Relaxed crystal structures

Cs2PtICl3 (Amm2), relaxed in HSE06:
{"group": "Amm2", "cell": {"a": 4.863, "b": 11.499, "c": 10.317}, "sites": [["Cs", "4d", 0, 0.2286, 0], ["Pt", "2b", 0.5, 0, 0.2548], ["I", "2b", 0.5, 0, 0.5058], ["Cl", "2b", 0.5, 0, 0.0275], ["Cl", "4e", 0.5, 0.2011, 0.2528]]}

Cs2PdI2Cl4 (I4/mmm), relaxed in HSE06:
{"group": "I4/mmm", "cell": {"a": 8.31, "c": 9.115}, "sites": [["Cs", "4d", 0, 0.5, 0.25], ["Pd", "2a", 0, 0, 0], ["Cl", "8h", 0.196, 0.196, 0], ["I", "4e", 0, 0, 0.35]]}

CsAuICl2 (I4/mmm), relaxed in HSE06:
{"group": "I4/mmm", "cell": {"a": 7.984, "c": 12.25}, "sites": [["Cs", "4d", 0, 0.5, 0.25], ["Au", "2a", 0, 0, 0], ["Au", "2b", 0, 0, 0.5], ["Cl", "8h", 0.2039, 0.2039, 0], ["I", "4e", 0, 0, 0.2907]]}

Cs2SnI2Cl2 (I4/mmm), relaxed in HSE06:
{"group": "I4/mmm", "cell": {"a": 5.639, "c": 19.317}, "sites": [["Cs", "4e", 0, 0, 0.3687], ["Sn", "2a", 0, 0, 0], ["Cl", "4c", 0, 0.5, 0], ["I", "4e", 0, 0, 0.1646]]}

Cs3Sn2I2Cl5 (I4/mmm), relaxed in HSE06:
{"group": "I4/mmm", "cell": {"a": 5.621, "c": 30.374}, "sites": [["Cs", "2b", 0, 0, 0.5], ["Cs", "4e", 0, 0, 0.3267], ["Sn", "4e", 0, 0, 0.0924], ["Cl", "2a", 0, 0, 0], ["Cl", "8g", 0, 0.5, 0.0898], ["I", "4e", 0, 0, 0.1967]]}

Cs3Sn2I3Cl4 (I4/mmm), relaxed in HSE06:
{"group": "I4/mmm", "cell": {"a": 5.638, "c": 31.816}, "sites": [["Cs", "2b", 0, 0, 0.5], ["Cs", "4e", 0, 0, 0.3246], ["Sn", "4e", 0, 0, 0.1019], ["I", "2a", 0, 0, 0], ["Cl", "8g", 0, 0.5, 0.1002], ["I", "4e", 0, 0, 0.1992]]}

In2ICl (Amm2), relaxed in r2SCAN:
{"group": "Amm2", "cell": {"a": 4.663, "b": 4.767, "c": 12.324}, "sites": [["In", "2a", 0, 0, 0.394], ["I", "2a", 0, 0, 0.1361], ["In", "2b", 0.5, 0, 0.6099], ["Cl", "2b", 0.5, 0, 0.8336]]}

Cs2SnI3Cl3 (R3m), relaxed in r2SCAN:
{"group": "R3m", "cell": {"a": 8.142, "c": 19.147}, "sites": [["Cs", "3a", 0, 0, 0.255], ["Cs", "3a", 0, 0, 0.758], ["Sn", "3a", 0, 0, 0.0007], ["I", "9b", 0.166, 0.834, 0.0874], ["Cl", "9b", 0.8573, 0.1427, 0.9263]]}

CsSnICl2 (P4/mbm), relaxed in HSE06:
{"group": "P4/mbm", "cell": {"a": 7.849, "c": 6.222}, "sites": [["Cs", "2c", 0, 0.5, 0.5], ["Sn", "2a", 0, 0, 0], ["I", "2b", 0, 0, 0.5], ["Cl", "4g", 0.1961, 0.6961, 0]]}

CsGeICl2 (Cm), relaxed in r2SCAN:
{"group": "Cm", "cell": {"a": 7.966, "b": 7.862, "c": 6.083, "beta": 88.64}, "sites": [["Cs", "2a", 0.485, 0, 0.485], ["Ge", "2a", 0.0148, 0, -0.0943], ["I", "2a", 0.9802, 0, 0.3721], ["Cl", "4b", 0.211, 0.2208, 0.8855]]}

RbGeICl2 (Cm), relaxed in r2SCAN:
{"group": "Cm", "cell": {"a": 7.899, "b": 7.641, "c": 6.184, "beta": 85.44}, "sites": [["Rb", "2a", 0.47, 0, 0.59], ["Ge", "2a", -0.0178, 0, -0.0324], ["I", "2a", 0.9567, 0, 0.4243], ["Cl", "4b", 0.1816, 0.2272, 0.9243]]}

CsGeICl2 (Cm), relaxed in HSE06:
{"group": "Cm", "cell": {"a": 8.15, "b": 7.921, "c": 6.283, "beta": 86.05}, "sites": [["Cs", "2a", 0.485, 0, 0.485], ["Ge", "2a", 0.0009, 0, 0.8912], ["I", "2a", 0.9782, 0, 0.3384], ["Cl", "4b", 0.1923, 0.2185, 0.852]]}

CsSnICl2 (Cm), relaxed in HSE06:
{"group": "Cm", "cell": {"a": 8.199, "b": 8.175, "c": 6.435, "beta": 86.27}, "sites": [["Cs", "2a", 0.485, 0, 0.61], ["Sn", "2a", -0.0161, 0, -0.0077], ["I", "2a", 0.98, 0, 0.4691], ["Cl", "4b", 0.1992, 0.2255, 0.953]]}

Cs2PdICl5 (I4mm), relaxed in r2SCAN:
{"group": "I4mm", "cell": {"a": 7.714, "c": 9.812}, "sites": [["Cs", "4b", 0, 0.5, 0.25], ["Pd", "2a", 0, 0, 0.0017], ["I", "2a", 0, 0, 0.2727], ["Cl", "2a", 0, 0, 0.7584], ["Cl", "8c", 0.2147, 0.2147, 1.0017]]}

Cs2GeI3Cl3 (R3m), relaxed in HSE06:
{"group": "R3m", "cell": {"a": 8.104, "c": 19.251}, "sites": [["Cs", "3a", 0, 0, 0.255], ["Cs", "3a", 0, 0, 0.7619], ["Ge", "3a", 0, 0, -0.0001], ["I", "9b", 0.1595, 0.8405, 0.0833], ["Cl", "9b", 0.8652, 0.1348, 0.932]]}
